Relaxed structures from a DFT study of gaseous Nb(NtBu)Cl; name: (tert-butylimido)chloroniobium

They can include metastable forms and fragments. An ion may have rearranged or come apart. Learned potentials proposed many of the starting structures.

The neutral form of Nb(NtBu)Cl (4 C, 1 Cl, 9 H, 1 N and 1 Nb atoms, triplet), relaxed in ωB97X-D3(BJ):
16
pbc="F F F"
Nb 2.768 -1.207 -0.44
C -0.259 0.218 1.454
C -0.17 -0.125 -0.039
C -1.307 -1.072 -0.443
C -0.207 1.154 -0.886
N 1.092 -0.798 -0.28
H -1.209 0.729 1.679
H 0.572 0.88 1.744
H -0.202 -0.697 2.062
H -2.286 -0.596 -0.275
H -1.264 -1.999 0.149
H -1.226 -1.337 -1.509
H -0.112 0.909 -1.955
H 0.625 1.82 -0.609
H -1.155 1.694 -0.734
Cl 4.342 0.428 0.082

The cation of Nb(NtBu)Cl (4 C, 1 Cl, 9 H, 1 N and 1 Nb atoms, charge +1, doublet), relaxed in ωB97X-D3(BJ):
16
pbc="F F F"
Nb 1.697 -1.674 -1.902
C 0.327 -0.302 1.32
C -0.112 0.144 -0.078
C -1.585 -0.185 -0.341
C 0.189 1.627 -0.321
N 0.682 -0.625 -1.046
H 0.147 -1.378 1.467
H -0.252 0.25 2.075
H 1.395 -0.095 1.485
H -2.213 0.376 0.366
H -1.782 -1.258 -0.198
H -1.88 0.102 -1.362
H -0.096 1.928 -1.341
H -0.39 2.234 0.389
H 1.257 1.844 -0.166
Cl 2.618 -2.988 -0.348

The anion of Nb(NtBu)Cl (4 C, 1 Cl, 9 H, 1 N and 1 Nb atoms, charge -1, quartet), relaxed in ωB97X-D3(BJ):
16
pbc="F F F"
Nb 2.806 -1.121 -0.435
C -0.44 0.266 1.586
C -0.118 0.14 0.084
C -1.109 -0.844 -0.566
C -0.262 1.521 -0.583
N 1.223 -0.335 -0.08
H -1.467 0.639 1.758
H 0.275 0.957 2.061
H -0.331 -0.716 2.073
H -2.158 -0.51 -0.458
H -1.003 -1.838 -0.102
H -0.878 -0.948 -1.639
H -0.026 1.441 -1.657
H 0.456 2.226 -0.134
H -1.284 1.93 -0.471
Cl 4.316 -2.808 -1.436
